Relaxed point defects in BiTa7O19 (P-6c2)

Each is one defect in a periodic cell, named by the atoms that it adds and removes. Nearby atoms may have rearranged, and its site needn't be the most stable one. Unless it was free, the lattice is the bulk crystal's, which may come from another functional.

Bi in place of one Ta atom (Bi7O114Ta41, charge -2), loosely relaxed in r2SCAN:
162
Lattice="9.3392 5.392 0 0 10.784 0 0 0 20.0554" pbc="T T T"
Ta 6.226 3.595 0.028
Bi 9.336 8.987 0.016
O 2.021 3.84 1.13
O 8.54 7.109 1.131
O 2.534 7.461 1.143
O 4.721 9.247 1.145
O 2.081 10.248 1.144
O 8.115 10.62 1.135
O 5.246 4.853 1.202
O 5.63 12.897 1.201
O 7.807 14.597 1.201
O 3.138 5.42 2.779
O 0.013 10.744 2.78
O 6.188 10.79 2.787
O 9.337 8.983 2.948
O 1.566 1.793 3.078
Ta 2.015 3.735 3.073
O 0.782 5.846 3.083
Ta 2.242 7.2 3.13
O 4.715 7.191 3.095
Ta 8.446 7.173 3.072
O 0.747 8.473 3.088
O 6.982 8.511 3.072
Ta 5.101 9.127 3.13
Ta 2.006 10.649 3.13
Ta 8.222 10.676 3.074
O 3.865 11.273 3.09
O 3.893 3.13 3.18
Ta 5.114 5.243 3.168
O 6.999 5.828 3.183
Ta 5.362 12.593 3.17
O 7.782 12.592 3.188
Ta 8.207 14.526 3.168
O 3.112 8.986 3.353
O 6.225 14.376 3.439
O 1.974 4.037 5.004
O 2.468 6.987 5.027
O 8.734 7.056 5.003
O 5.165 9.429 5.028
O 1.707 10.542 5.027
O 7.97 10.469 5.004
O 4.777 5.167 5.057
O 5.584 12.333 5.057
O 8.318 14.847 5.056
O 3.112 8.984 6.718
O 6.226 14.377 6.702
O 0 3.592 6.774
O 1.571 1.799 6.943
O 3.868 3.119 6.946
Ta 1.987 3.753 6.873
Ta 5.12 5.259 6.915
O 0.771 5.849 6.943
O 7.003 5.86 6.94
Ta 2.238 7.191 6.898
Ta 8.483 7.189 6.871
O 6.993 8.513 6.947
Ta 5.108 9.13 6.898
Ta 2 10.65 6.899
Ta 8.216 10.633 6.872
Ta 5.348 12.589 6.916
O 7.801 12.572 6.938
Ta 8.219 14.514 6.914
O 4.687 7.192 6.973
O 0.764 8.507 6.977
O 3.883 11.245 6.974
O 0.002 0.001 7.361
O 3.11 5.39 7.362
O 6.227 10.78 7.364
O 1.628 3.849 8.897
O 5.195 4.867 8.897
O 2.512 7.449 8.9
O 8.746 7.448 8.898
O 4.743 9.233 8.899
O 2.083 10.275 8.898
O 8.304 10.27 8.897
O 5.641 12.85 8.899
O 7.842 14.635 8.896
Bi 0.002 0.034 10.028
Ta 0 3.594 10.028
Ta 6.227 3.595 10.038
Bi 3.083 5.375 10.029
Ta 3.113 8.985 10.017
Bi 6.256 10.765 10.029
O 0.592 2.058 11.158
O 4.594 3.841 11.155
O 1.035 4.878 11.157
O 7.255 4.885 11.154
O 3.697 7.459 11.158
O 1.495 9.243 11.156
O 7.709 9.24 11.158
O 4.143 10.258 11.156
O 6.827 12.844 11.156
O 3.112 5.39 12.692
O 9.337 5.396 12.691
O 6.229 10.785 12.69
O 2.338 3.134 13.112
O 5.466 5.869 13.076
O 1.536 7.181 13.111
Ta 3.992 7.193 13.141
O 7.768 7.192 13.111
O 5.461 8.528 13.116
Ta 1.118 9.113 13.14
Ta 4.225 10.64 13.141
O 2.345 11.266 13.108
O 8.576 11.256 13.108
O 4.651 12.583 13.078
O 8.565 13.916 13.081
Ta 0.857 1.794 13.182
Ta 4.229 3.726 13.155
Ta 1.128 5.234 13.183
Ta 7.344 5.249 13.156
Ta 7.35 9.136 13.183
Ta 7.1 12.58 13.156
O 0.001 3.596 13.288
O 6.226 3.597 13.338
O 3.113 8.988 13.353
O 0.601 1.654 15.049
O 4.174 4.034 15.027
O 1.378 5.091 15.05
O 7.636 5.154 15.026
O 3.751 6.94 14.998
O 1.024 9.455 14.997
O 4.563 10.568 14.998
O 6.867 12.38 15.026
O 7.36 9.434 15.05
O 3.114 8.99 16.611
O 6.225 3.595 16.702
Ta 4.235 3.724 16.921
Ta 7.338 5.239 16.922
O 1.564 7.2 16.878
Ta 3.974 7.197 16.887
O 5.434 8.535 16.873
Ta 1.131 9.127 16.886
Ta 4.228 10.627 16.886
O 2.347 11.238 16.88
Ta 7.101 12.587 16.922
Ta 0.889 1.782 16.979
O 2.343 3.14 16.976
Ta 1.123 5.271 16.98
O 5.483 5.894 16.964
O 7.769 7.181 16.976
Ta 7.316 9.106 16.979
O 8.575 11.272 16.983
O 4.618 12.584 16.966
O 8.579 13.896 16.959
O 9.338 8.991 17.061
O 3.151 5.399 17.282
O 6.202 10.814 17.273
O 9.327 16.143 17.28
O 0.774 1.741 18.919
O 4.617 3.856 18.912
O 7.256 4.859 18.912
O 1.219 5.198 18.921
O 3.715 7.511 18.852
O 1.533 9.205 18.852
O 7.34 9.238 18.917
O 4.092 10.245 18.853
O 6.805 12.856 18.91
Bi 3.149 5.407 20.05
Ta 3.113 8.986 20.028
Bi 9.337 16.134 20.048
Bi 6.195 10.807 20.05
